Relaxed structures: P4mm BaTiO3(110) on Pna21 BiInO3(100)

2 cells of BaTiO3(110) on 1 of BiInO3(100), with [1-10] along [010]; the film is strained by +3.0% and −0.1% in the plane and −0.2% along its normal. The learned potential PET-MAD placed the film on the substrate, for up to three pairs of terminations. DFT then relaxed up to 6 Å on each side of the interface, with the rest of the substrate held and the rest of the film rigid, and the same atoms of each slab alone.

The interface (14 Ba, 14 Bi, 14 In, 84 O and 14 Ti atoms), relaxed in r2SCAN+rVV10:
140
Lattice="5.6183 0 0 0 8.3225 0 0 0 53.76" pbc="T T F"
O 3.833 5.842 7.009
O 3.938 1.858 7.08
Bi 3.04 0.002 7.54
O 0.732 3.949 7.707
In 5.562 5.933 8.131
In 0.024 2.031 8.202
Bi 2.853 4.308 8.198
O 4.978 8.033 8.394
O 1.873 6.187 8.973
O 1.795 1.15 9.095
O 4.517 5.354 9.894
O 4.769 1.953 10.155
O 2.126 3.852 10.694
Bi 5.581 8.252 10.705
In 2.781 1.85 10.97
In 2.779 5.98 11.011
O 3.441 8.021 11.289
Bi 5.614 4.11 11.42
O 0.9 6.107 12.013
O 1.094 1.204 12.248
O 3.903 5.366 12.776
O 3.706 1.941 13.025
O 0.643 3.872 13.727
Bi 2.816 8.309 13.655
In 0.002 1.855 14.006
In 5.616 6.017 14.004
O 4.975 8.034 14.283
Bi 2.802 4.148 14.356
O 1.912 6.102 14.986
O 1.715 1.204 15.234
O 4.524 5.366 15.762
O 4.721 1.941 16.01
Bi 5.611 8.309 16.64
O 2.166 3.872 16.713
In 2.807 1.855 16.992
In 2.811 6.017 16.99
Bi 0.007 4.148 17.342
O 3.452 8.034 17.269
O 0.897 6.102 17.972
O 1.094 1.204 18.22
O 3.903 5.366 18.748
O 3.706 1.941 18.996
Bi 2.816 8.309 19.626
O 0.643 3.872 19.699
In 0.002 1.855 19.978
In 5.616 6.017 19.976
Bi 2.802 4.148 20.327
O 4.975 8.034 20.255
O 1.912 6.102 20.957
O 1.715 1.204 21.206
O 4.524 5.366 21.734
O 4.715 1.924 21.964
Bi 5.612 0.008 22.643
O 2.156 3.881 22.661
In 2.812 1.87 22.931
In 2.816 6.032 22.957
Bi 0.02 4.141 23.299
O 3.443 8.044 23.354
O 0.904 6.085 23.924
O 1.125 1.26 24.129
O 3.859 5.378 24.708
O 3.747 1.985 24.894
Bi 2.991 0.135 25.668
O 0.58 3.903 25.685
In 0.089 1.846 25.89
In 5.616 6.044 25.873
O 5.121 8.074 26.005
Bi 2.831 4.178 26.311
O 1.746 1.573 27.257
O 1.65 5.867 27.272
O 4.267 5.649 27.496
O 4.417 1.901 27.6
Ba 0.146 8.093 28.749
Ti 2.988 1.879 28.774
O 2.809 3.722 28.824
Ba 0.116 3.912 28.845
Ti 2.964 6.127 28.849
O 2.991 7.925 28.796
O 1.434 1.7 30.172
O 1.48 5.949 30.155
O 4.294 5.897 30.21
O 4.262 1.736 30.265
Ti 0.151 1.911 31.575
O 0.108 3.748 31.58
Ba 2.924 3.906 31.595
Ti 0.15 6.091 31.602
O 0.086 7.903 31.593
Ba 2.922 8.104 31.612
O 1.475 1.733 32.974
O 4.288 1.747 33.024
O 1.473 5.902 32.964
O 4.288 5.908 33.001
Ti 2.986 1.918 34.388
O 2.872 3.744 34.395
Ba 0.116 3.922 34.39
Ti 2.986 6.079 34.388
O 2.872 7.906 34.395
Ba 0.116 8.083 34.39
O 1.449 1.742 35.813
O 4.259 1.741 35.788
O 1.449 5.903 35.813
O 4.259 5.903 35.788
Ti 0.176 1.918 37.195
O 0.063 3.744 37.201
Ba 2.925 3.922 37.197
Ti 0.176 6.079 37.195
O 0.063 7.906 37.201
Ba 2.925 8.083 37.197
O 1.45 1.741 38.594
O 4.258 1.742 38.619
O 1.45 5.903 38.594
O 4.258 5.903 38.619
Ti 2.986 1.918 40.001
O 2.872 3.744 40.008
Ba 0.116 3.922 40.003
Ti 2.986 6.079 40.001
O 2.872 7.906 40.008
Ba 0.116 8.083 40.003
O 1.449 1.742 41.426
O 4.259 1.741 41.4
O 1.449 5.903 41.426
O 4.259 5.903 41.4
Ti 0.17 1.923 42.835
O 0.082 3.744 42.835
Ba 2.898 3.923 42.774
Ti 0.17 6.085 42.835
O 0.082 7.905 42.835
Ba 2.898 8.084 42.774
O 4.203 1.756 44.079
O 4.203 5.917 44.079
O 1.309 1.712 44.328
O 1.309 5.874 44.328
Ti 3.073 1.9 45.486
Ti 3.073 6.062 45.486
O 2.77 3.758 45.555
O 2.77 7.919 45.555
Ba 0.029 3.904 45.775
Ba 0.029 8.065 45.775
O 4.258 1.743 46.76
O 4.258 5.904 46.76

The strained slab of P4mm BaTiO3(110) alone (14 Ba, 42 O and 14 Ti atoms), relaxed in r2SCAN+rVV10:
70
Lattice="5.6183 0 0 0 8.3225 0 0 0 33.6" pbc="T T F"
O 4.253 1.739 7.254
O 4.254 5.9 7.254
Ba 0.009 3.892 8.228
Ba 0.008 8.053 8.227
Ti 3.055 1.892 8.517
O 2.764 3.755 8.457
Ti 3.056 6.053 8.517
O 2.764 7.915 8.457
O 1.281 1.712 9.648
O 1.281 5.874 9.649
O 4.176 1.758 9.933
O 4.176 5.919 9.933
Ti 0.157 1.921 11.16
O 0.066 3.743 11.153
Ba 2.886 3.914 11.221
Ti 0.157 6.083 11.16
O 0.066 7.905 11.153
Ba 2.886 8.075 11.22
O 1.468 1.742 12.529
O 1.468 5.904 12.529
O 4.274 1.74 12.63
O 4.274 5.902 12.63
Ti 2.977 1.914 13.986
O 2.864 3.741 13.992
Ba 0.107 3.918 13.988
Ti 2.977 6.076 13.986
O 2.864 7.902 13.992
Ba 0.107 8.08 13.988
O 1.44 1.738 15.411
O 4.251 1.738 15.385
O 1.44 5.9 15.411
O 4.251 5.899 15.385
Ti 0.168 1.914 16.792
O 0.054 3.741 16.799
Ba 2.916 3.918 16.794
Ti 0.168 6.076 16.792
O 0.054 7.902 16.799
Ba 2.916 8.08 16.794
O 1.441 1.738 18.192
O 4.25 1.738 18.217
O 1.441 5.899 18.192
O 4.25 5.9 18.217
Ti 2.977 1.914 19.599
O 2.864 3.741 19.605
Ba 0.107 3.918 19.601
Ti 2.977 6.076 19.599
O 2.864 7.902 19.605
Ba 0.107 8.08 19.601
O 1.44 1.738 21.024
O 4.251 1.738 20.998
O 1.44 5.9 21.024
O 4.251 5.899 20.998
Ti 0.161 1.92 22.433
O 0.073 3.74 22.433
Ba 2.889 3.919 22.372
Ti 0.161 6.081 22.433
O 0.073 7.901 22.433
Ba 2.889 8.08 22.372
O 4.195 1.752 23.677
O 4.195 5.914 23.677
O 1.3 1.709 23.926
O 1.3 5.87 23.926
Ti 3.065 1.897 25.083
Ti 3.065 6.058 25.083
O 2.761 3.754 25.153
O 2.761 7.916 25.153
Ba 0.02 3.901 25.372
Ba 0.02 8.062 25.372
O 4.249 1.739 26.357
O 4.249 5.901 26.357
